Relaxed structures from a DFT study of Ru(CH2C(CH)CH2)(CO)3 adsorbed on Ru/Si-terminated CsCl-type RuSi(110)

They can include metastable forms and reference structures, such as a clean host or a free molecule. Learned potentials proposed many of the starting structures, and made any amorphous part.

A slab (C7H5O3Ru57Si56), relaxed in rev-vdW-DF2 with the first 56 atoms held:
128
Lattice="14.3579 0 0 -4.786 11.8446 0 0 0 25" pbc="T T F"
Si 3.59 0 6
Si 10.768 0 6
Ru 1.196 0.846 6
Ru 8.375 0.846 6
Si 5.982 1.692 6
Si 13.161 1.692 6
Ru 3.59 2.538 6
Ru 10.768 2.538 6
Si 1.196 3.384 6
Si 8.375 3.384 6
Ru -1.196 4.23 6
Ru 5.982 4.23 6
Si 3.59 5.076 6
Si 10.768 5.076 6
Ru 1.196 5.922 6
Ru 8.375 5.922 6
Si -1.196 6.768 6
Si 5.982 6.768 6
Ru 3.59 7.614 6
Ru 10.768 7.614 6
Si 1.197 8.46 6
Si 8.375 8.46 6
Ru -1.196 9.306 6
Ru 5.982 9.306 6
Si -3.59 10.152 6
Si 3.59 10.152 6
Ru 1.197 10.999 6
Ru 8.375 10.999 6
Si 0 0 8.072
Si 7.179 0 8.072
Ru 4.786 0.846 8.072
Ru 11.965 0.846 8.072
Si 2.393 1.692 8.072
Si 9.572 1.692 8.072
Ru 0 2.538 8.072
Ru 7.179 2.538 8.072
Si 4.786 3.384 8.072
Si 11.965 3.384 8.072
Ru 2.393 4.23 8.072
Ru 9.572 4.23 8.072
Si 0 5.076 8.072
Si 7.179 5.076 8.072
Ru -2.393 5.922 8.072
Ru 4.786 5.922 8.072
Si 2.393 6.768 8.072
Si 9.572 6.768 8.072
Ru 0 7.614 8.072
Ru 7.179 7.614 8.072
Si -2.393 8.46 8.072
Si 4.786 8.46 8.072
Ru 2.393 9.306 8.072
Ru 9.572 9.306 8.072
Si 0 10.152 8.072
Si 7.179 10.152 8.072
Ru -2.393 10.999 8.072
Ru 4.786 10.999 8.072
Ru 1.201 0.845 10.086
Ru 8.398 0.807 10.111
Ru 3.604 2.546 10.068
Ru 10.757 2.537 10.071
Ru -1.201 4.231 10.082
Ru 5.978 4.255 10.099
Ru 1.202 5.928 10.059
Ru 8.357 5.96 10.11
Ru 10.77 7.612 10.082
Ru 3.61 7.655 10.083
Ru -1.188 9.299 10.088
Ru 6.012 9.319 10.148
Ru 1.206 10.981 10.089
Ru 8.379 11.001 10.088
Si 3.592 0.006 10.178
Si 10.783 0.017 10.191
Si 5.981 1.683 10.177
Si 13.166 1.703 10.173
Si 1.182 3.377 10.164
Si 8.366 3.386 10.178
Si 3.564 5.082 10.197
Si 10.76 5.071 10.181
Si 5.96 6.744 10.222
Si -1.203 6.756 10.176
Si 1.175 8.428 10.205
Si 8.394 8.468 10.191
Si -3.575 10.153 10.178
Si 3.573 10.158 10.22
Ru 4.769 0.855 12.116
Ru 11.994 0.891 12.101
Ru -0.005 2.536 12.123
Ru 7.17 2.53 12.109
Ru 2.337 4.184 12.089
Ru 9.571 4.214 12.114
Ru 11.948 5.912 12.125
Ru -0.033 7.553 12.128
Ru 9.608 9.32 12.109
Ru -2.375 10.996 12.122
Si 9.576 1.717 12.241
Ru 4.697 5.893 12.16
Si 9.591 6.757 12.241
Ru 7.203 7.552 12.233
Si 4.738 8.431 12.157
Ru 2.341 9.295 12.176
Ru 4.783 11.046 12.228
Si 0.047 0.035 12.297
Si 2.376 1.666 12.33
Si 4.774 3.356 12.259
Si 11.977 3.415 12.33
Si -0.025 5.048 12.324
Si 7.14 5.043 12.255
Si -2.371 8.456 12.314
Si -0.022 10.156 12.251
Si 7.286 10.238 12.257
Si 2.361 11.84 12.263
Si 2.265 6.644 12.616
C 3.493 6.681 14.035
Ru 6.076 9.347 14.144
C 2.577 8.972 14.338
C 7.115 7.574 14.35
C 4.929 11.01 14.393
H 1.594 8.567 14.626
H 3.745 5.823 14.671
C 3.624 7.986 14.667
H 2.723 9.944 14.819
O 7.505 6.855 15.196
O 4.507 11.737 15.216
C 7.193 10.027 15.512
C 4.614 8.289 15.636
H 5.195 7.461 16.049
H 4.392 9.092 16.344
O 7.893 10.461 16.322

A slab (C7H5O3Ru57Si56), relaxed in rev-vdW-DF2 with the first 56 atoms held:
128
Lattice="14.3579 0 0 -4.786 11.8446 0 0 0 25" pbc="T T F"
Si 3.59 0 6
Si 10.768 0 6
Ru 1.196 0.846 6
Ru 8.375 0.846 6
Si 5.982 1.692 6
Si 13.161 1.692 6
Ru 3.59 2.538 6
Ru 10.768 2.538 6
Si 1.196 3.384 6
Si 8.375 3.384 6
Ru -1.196 4.23 6
Ru 5.982 4.23 6
Si 3.59 5.076 6
Si 10.768 5.076 6
Ru 1.196 5.922 6
Ru 8.375 5.922 6
Si -1.196 6.768 6
Si 5.982 6.768 6
Ru 3.59 7.614 6
Ru 10.768 7.614 6
Si 1.197 8.46 6
Si 8.375 8.46 6
Ru -1.196 9.306 6
Ru 5.982 9.306 6
Si -3.59 10.152 6
Si 3.59 10.152 6
Ru 1.197 10.999 6
Ru 8.375 10.999 6
Si 0 0 8.072
Si 7.179 0 8.072
Ru 4.786 0.846 8.072
Ru 11.965 0.846 8.072
Si 2.393 1.692 8.072
Si 9.572 1.692 8.072
Ru 0 2.538 8.072
Ru 7.179 2.538 8.072
Si 4.786 3.384 8.072
Si 11.965 3.384 8.072
Ru 2.393 4.23 8.072
Ru 9.572 4.23 8.072
Si 0 5.076 8.072
Si 7.179 5.076 8.072
Ru -2.393 5.922 8.072
Ru 4.786 5.922 8.072
Si 2.393 6.768 8.072
Si 9.572 6.768 8.072
Ru 0 7.614 8.072
Ru 7.179 7.614 8.072
Si -2.393 8.46 8.072
Si 4.786 8.46 8.072
Ru 2.393 9.306 8.072
Ru 9.572 9.306 8.072
Si 0 10.152 8.072
Si 7.179 10.152 8.072
Ru -2.393 10.999 8.072
Ru 4.786 10.999 8.072
Ru 1.192 0.837 10.072
Ru 8.387 0.782 10.127
Ru 3.593 2.537 10.082
Ru 10.704 2.546 10.094
Ru -1.182 4.225 10.053
Ru 5.984 4.228 10.087
Ru 1.206 5.929 10.082
Ru 8.392 5.899 10.078
Ru 3.602 7.612 10.083
Ru 10.758 7.615 10.075
Ru -1.2 9.307 10.082
Ru 5.97 9.332 10.084
Ru 1.187 11.001 10.08
Ru 8.364 11.029 10.111
Si 10.773 0.007 10.218
Si 5.978 1.687 10.176
Si 13.14 1.718 10.218
Si 1.206 3.386 10.161
Si 8.366 3.398 10.22
Si 3.599 5.076 10.181
Si 10.793 5.067 10.213
Si -1.186 6.771 10.159
Si 5.994 6.77 10.175
Si 1.189 8.453 10.174
Si 8.377 8.469 10.174
Si 3.577 10.129 10.185
Si -3.592 10.151 10.181
Si -1.212 11.843 10.182
Ru 4.769 0.836 12.115
Ru 0.066 2.549 12.113
Ru 7.157 2.506 12.124
Ru 2.403 4.238 12.113
Ru -2.333 5.949 12.097
Ru 4.794 5.92 12.122
Ru -0.008 7.613 12.119
Ru 7.193 7.617 12.098
Ru 2.358 9.286 12.097
Ru 9.581 9.308 12.123
Ru -2.411 10.993 12.123
Ru 11.936 0.869 12.163
Ru 9.547 4.316 12.204
Si 7.178 5.09 12.233
Si 4.784 8.401 12.246
Ru 4.826 10.869 12.234
Si 14.344 0.009 12.28
Si 2.416 1.688 12.298
Si 9.557 1.711 12.299
Si 4.782 3.377 12.295
Si 0.037 5.097 12.308
Si 2.382 6.754 12.304
Si 9.594 6.812 12.252
Si -2.39 8.466 12.327
Si -0.036 10.132 12.264
Si 7.234 10.159 12.258
Si 2.357 11.832 12.256
Si 12.259 3.554 12.689
C 10.309 1.659 14.09
Ru 8.409 0.524 14.324
H 11.127 0.997 14.434
C 4.906 10.804 14.39
C 10.521 3.056 14.461
C 9.498 4.032 14.464
C 11.93 3.446 14.619
H 8.473 3.688 14.612
H 9.731 4.99 14.935
C 2.23 11.263 15.024
H 12.557 2.666 15.071
H 12.089 4.427 15.084
O 5.472 10.142 15.18
O 1.459 10.61 15.583
C 8.202 1.518 15.937
O 8.076 2.096 16.928

A slab (C7H5O3Ru57Si56), relaxed in rev-vdW-DF2 with the first 56 atoms held:
128
Lattice="14.3579 0 0 -4.786 11.8446 0 0 0 25" pbc="T T F"
Si 3.59 0 6
Si 10.768 0 6
Ru 1.196 0.846 6
Ru 8.375 0.846 6
Si 5.982 1.692 6
Si 13.161 1.692 6
Ru 3.59 2.538 6
Ru 10.768 2.538 6
Si 1.196 3.384 6
Si 8.375 3.384 6
Ru -1.196 4.23 6
Ru 5.982 4.23 6
Si 3.59 5.076 6
Si 10.768 5.076 6
Ru 1.196 5.922 6
Ru 8.375 5.922 6
Si -1.196 6.768 6
Si 5.982 6.768 6
Ru 3.59 7.614 6
Ru 10.768 7.614 6
Si 1.197 8.46 6
Si 8.375 8.46 6
Ru -1.196 9.306 6
Ru 5.982 9.306 6
Si -3.59 10.152 6
Si 3.59 10.152 6
Ru 1.197 10.999 6
Ru 8.375 10.999 6
Si 0 0 8.072
Si 7.179 0 8.072
Ru 4.786 0.846 8.072
Ru 11.965 0.846 8.072
Si 2.393 1.692 8.072
Si 9.572 1.692 8.072
Ru 0 2.538 8.072
Ru 7.179 2.538 8.072
Si 4.786 3.384 8.072
Si 11.965 3.384 8.072
Ru 2.393 4.23 8.072
Ru 9.572 4.23 8.072
Si 0 5.076 8.072
Si 7.179 5.076 8.072
Ru -2.393 5.922 8.072
Ru 4.786 5.922 8.072
Si 2.393 6.768 8.072
Si 9.572 6.768 8.072
Ru 0 7.614 8.072
Ru 7.179 7.614 8.072
Si -2.393 8.46 8.072
Si 4.786 8.46 8.072
Ru 2.393 9.306 8.072
Ru 9.572 9.306 8.072
Si 0 10.152 8.072
Si 7.179 10.152 8.072
Ru -2.393 10.999 8.072
Ru 4.786 10.999 8.072
Ru 1.192 0.862 10.048
Ru 10.798 7.626 10.039
Ru 8.415 0.874 10.087
Ru 3.614 2.523 10.082
Ru 10.834 2.544 10.147
Ru 5.984 4.239 10.082
Ru 1.201 5.963 10.076
Ru 8.369 5.956 10.067
Ru 3.604 7.624 10.085
Ru -1.141 9.29 10.085
Ru 5.987 9.319 10.085
Ru 1.234 11.009 10.072
Ru 8.344 11.036 10.113
Si 10.769 0.003 10.224
Si 5.984 1.684 10.183
Si 13.174 1.694 10.218
Si 1.225 3.387 10.19
Si 8.335 3.375 10.152
Si 3.587 5.091 10.165
Si 10.725 5.103 10.203
Si 5.973 6.77 10.188
Si 1.22 8.468 10.188
Si 8.359 8.455 10.16
Si -3.595 10.156 10.152
Si 3.596 10.154 10.175
Si -1.184 11.831 10.156
Ru -1.139 4.245 10.299
Si -1.203 6.758 10.256
Ru 4.796 0.776 12.118
Ru 7.136 2.52 12.124
Ru 2.442 4.237 12.096
Ru 9.422 4.206 12.085
Ru 4.773 5.915 12.124
Ru 7.15 7.634 12.127
Ru 2.401 9.305 12.12
Ru 9.548 9.262 12.082
Ru -2.377 10.983 12.079
Ru 4.761 10.99 12.128
Si 11.759 3.544 12.232
Ru 11.768 6.096 12.222
Ru -0.037 7.588 12.209
Si -2.411 8.553 12.166
Si 9.585 11.676 12.238
Ru 12.05 0.803 12.289
Si 2.567 1.682 12.252
Si 9.536 1.659 12.256
Ru 0.25 2.276 12.282
Si 4.793 3.353 12.322
Si 7.101 5.083 12.345
Si 9.429 6.723 12.288
Si 2.359 6.759 12.262
Si 4.76 8.436 12.302
Si -0.013 10.097 12.313
Si 7.166 10.139 12.29
Si 2.392 11.836 12.297
Si 0.052 4.815 12.536
C 0.413 2.175 14.212
Ru 12.708 2.869 14.185
C -0.634 4.786 14.323
C 12.177 0.863 14.396
C -1.309 6.124 14.393
C -0.408 7.289 14.372
C 11.662 6.297 14.508
H 11.041 5.463 14.826
H 0.569 7.085 14.826
H 11.284 7.286 14.78
H -0.852 8.201 14.788
H 0.195 4.732 15.052
O 12.08 0.127 15.306
O 0.87 1.971 15.276
C 11.221 3.233 15.3
O 10.313 3.325 16.013

A slab (C7H5O3Ru57Si56), relaxed in rev-vdW-DF2 with the first 56 atoms held:
128
Lattice="14.3579 0 0 -4.786 11.8446 0 0 0 25" pbc="T T F"
Si 3.59 0 6
Si 10.768 0 6
Ru 1.196 0.846 6
Ru 8.375 0.846 6
Si 5.982 1.692 6
Si 13.161 1.692 6
Ru 3.59 2.538 6
Ru 10.768 2.538 6
Si 1.196 3.384 6
Si 8.375 3.384 6
Ru -1.196 4.23 6
Ru 5.982 4.23 6
Si 3.59 5.076 6
Si 10.768 5.076 6
Ru 1.196 5.922 6
Ru 8.375 5.922 6
Si -1.196 6.768 6
Si 5.982 6.768 6
Ru 3.59 7.614 6
Ru 10.768 7.614 6
Si 1.197 8.46 6
Si 8.375 8.46 6
Ru -1.196 9.306 6
Ru 5.982 9.306 6
Si -3.59 10.152 6
Si 3.59 10.152 6
Ru 1.197 10.999 6
Ru 8.375 10.999 6
Si 0 0 8.072
Si 7.179 0 8.072
Ru 4.786 0.846 8.072
Ru 11.965 0.846 8.072
Si 2.393 1.692 8.072
Si 9.572 1.692 8.072
Ru 0 2.538 8.072
Ru 7.179 2.538 8.072
Si 4.786 3.384 8.072
Si 11.965 3.384 8.072
Ru 2.393 4.23 8.072
Ru 9.572 4.23 8.072
Si 0 5.076 8.072
Si 7.179 5.076 8.072
Ru -2.393 5.922 8.072
Ru 4.786 5.922 8.072
Si 2.393 6.768 8.072
Si 9.572 6.768 8.072
Ru 0 7.614 8.072
Ru 7.179 7.614 8.072
Si -2.393 8.46 8.072
Si 4.786 8.46 8.072
Ru 2.393 9.306 8.072
Ru 9.572 9.306 8.072
Si 0 10.152 8.072
Si 7.179 10.152 8.072
Ru -2.393 10.999 8.072
Ru 4.786 10.999 8.072
Ru 1.223 0.845 10.078
Ru 8.378 0.862 10.081
Ru 3.613 2.557 10.084
Ru 10.73 2.59 10.14
Ru -1.203 4.247 10.085
Ru 6.01 4.258 10.08
Ru 1.19 5.93 10.087
Ru 3.59 7.613 10.087
Ru 10.803 7.6 10.11
Ru -1.189 9.314 10.079
Ru 5.997 9.281 10.094
Ru 1.209 10.999 10.085
Ru 8.387 11.001 10.063
Si 5.982 1.692 10.171
Si 13.178 1.677 10.163
Si 1.204 3.382 10.171
Si 8.364 3.378 10.216
Si 3.58 5.072 10.178
Si 10.783 5.081 10.243
Ru 8.43 5.917 10.224
Si -1.173 6.794 10.186
Si 5.96 6.768 10.214
Si 1.197 8.466 10.183
Si 8.385 8.477 10.2
Si -3.571 10.156 10.172
Si 3.582 10.154 10.18
Si -1.191 11.843 10.185
Si 5.979 11.835 10.166
Ru 4.793 0.845 12.114
Ru 11.966 0.823 12.089
Ru 0.027 2.511 12.102
Ru 7.134 2.531 12.13
Si 12.052 3.328 12.146
Ru 2.367 4.222 12.12
Ru 4.735 5.885 12.124
Ru 0 7.645 12.124
Ru 2.399 9.299 12.127
Ru 9.553 9.352 12.116
Ru -2.388 10.985 12.123
Ru 4.76 11.017 12.11
Si 9.542 1.662 12.228
Si 7.107 5.045 12.177
Ru -2.351 5.884 12.211
Si 7.137 10.181 12.239
Si 0.005 0.01 12.278
Si 2.413 1.685 12.306
Si 4.715 3.342 12.345
Si 0.031 5.074 12.278
Si 2.362 6.76 12.299
Si 9.577 6.784 12.329
Ru 7.091 7.686 12.256
Si -2.436 8.441 12.318
Si 4.738 8.472 12.264
Si 0.004 10.166 12.284
Si 2.365 11.818 12.327
Ru 9.653 4.216 12.375
C 9.208 5.692 14.131
C 10.38 4.898 14.396
C 11.72 5.505 14.372
C 7.024 7.589 14.401
C 10.127 3.496 14.499
H 8.277 5.248 14.501
Ru 8.994 7.854 14.478
H 10.959 2.818 14.71
H -1.861 4.843 14.772
H 9.157 3.168 14.881
H -2.612 6.481 14.867
C 8.88 9.677 15.052
O 6.138 7.422 15.167
O 8.809 10.72 15.545
C 9.425 7.356 16.251
O 9.691 7 17.319
